Relaxed structures: Fd-3m LaPt2(100) on Fm-3m TiN(100)

4 cells of LaPt2(100) on 13 of TiN(100), with [01-1] along [015]; the film is strained by −2.2% and −2.2% in the plane and +2.9% along its normal. The learned potential PET-MAD placed the film on the substrate, for up to three pairs of terminations. DFT then relaxed up to 6 Å on each side of the interface, with the rest of the substrate held and the rest of the film rigid, and the same atoms of each slab alone.

The strained slab of Fd-3m LaPt2(100) alone (24 La and 48 Pt atoms), relaxed in r2SCAN+rVV10:
72
Lattice="-8.9787 -5.9858 0 5.9858 -8.9787 0 0 0 25.6" pbc="T T F"
La -4.783 -8.272 6.594
La 0.32 -6.205 6.593
La -1.181 -9.986 8.437
La 0.126 -2.217 8.436
La -4.682 -12.137 8.482
La -3.206 -4.621 8.483
Pt -5.858 -9.322 8.829
Pt -1.061 -6.792 8.827
Pt -3.43 -7.922 8.872
Pt 1.165 -5.087 8.869
Pt -0.312 -12.68 9.038
Pt 3.958 -9.359 9.039
Pt -2.545 -14.03 9.058
Pt 1.853 -10.9 9.059
La 1.472 -7.995 10.062
La -5.996 -6.519 10.062
Pt -1.515 -8.434 11.031
Pt -3.044 -6.184 11.031
Pt 2.916 -5.399 11.032
Pt 1.429 -3.12 11.029
Pt -0.018 -10.648 11.064
Pt 4.456 -7.599 11.056
Pt -4.483 -3.917 11.056
Pt -0.041 -0.888 11.064
La -4.312 -9.12 11.635
La -0.28 -5.439 11.632
La -1.717 -12.968 11.756
La 3.151 -10.543 11.758
Pt 0.358 -8.744 12.995
Pt -7.117 -7.258 12.995
Pt 2.549 -7.292 12.998
Pt -4.933 -5.797 12.998
Pt -4.202 -11.772 13.074
Pt -1.874 -10.242 13.078
Pt -2.687 -4.317 13.074
Pt -0.378 -2.758 13.078
La 0.703 -11.765 13.997
La 5.192 -8.772 13.997
La -2.29 -7.276 13.997
La 2.199 -4.283 13.997
Pt -2.292 -12.144 14.96
Pt -3.781 -9.906 14.973
Pt 2.197 -9.151 14.96
Pt -5.285 -7.655 14.96
Pt 0.708 -6.913 14.973
Pt -6.774 -5.417 14.973
Pt -0.796 -4.662 14.96
Pt -2.285 -2.424 14.973
La -0.801 -9.523 16.102
La 3.689 -6.53 16.102
La -3.794 -5.034 16.102
La 0.696 -2.041 16.102
Pt -2.654 -14.003 16.91
Pt -0.43 -12.519 16.908
Pt 1.836 -11.01 16.91
Pt -5.647 -9.514 16.91
Pt 4.06 -9.526 16.908
Pt -3.422 -8.03 16.908
Pt -1.157 -6.521 16.91
Pt 1.067 -5.037 16.908
La -3.05 -11.017 18.562
La 1.44 -8.024 18.562
La -6.043 -6.527 18.562
La -1.553 -3.534 18.562
Pt -0.077 -10.602 18.804
Pt -1.525 -8.427 18.81
Pt 4.413 -7.609 18.804
Pt -3.07 -6.113 18.804
Pt 2.965 -5.434 18.81
Pt -4.517 -3.938 18.81
Pt 1.42 -3.12 18.804
Pt -0.028 -0.945 18.81
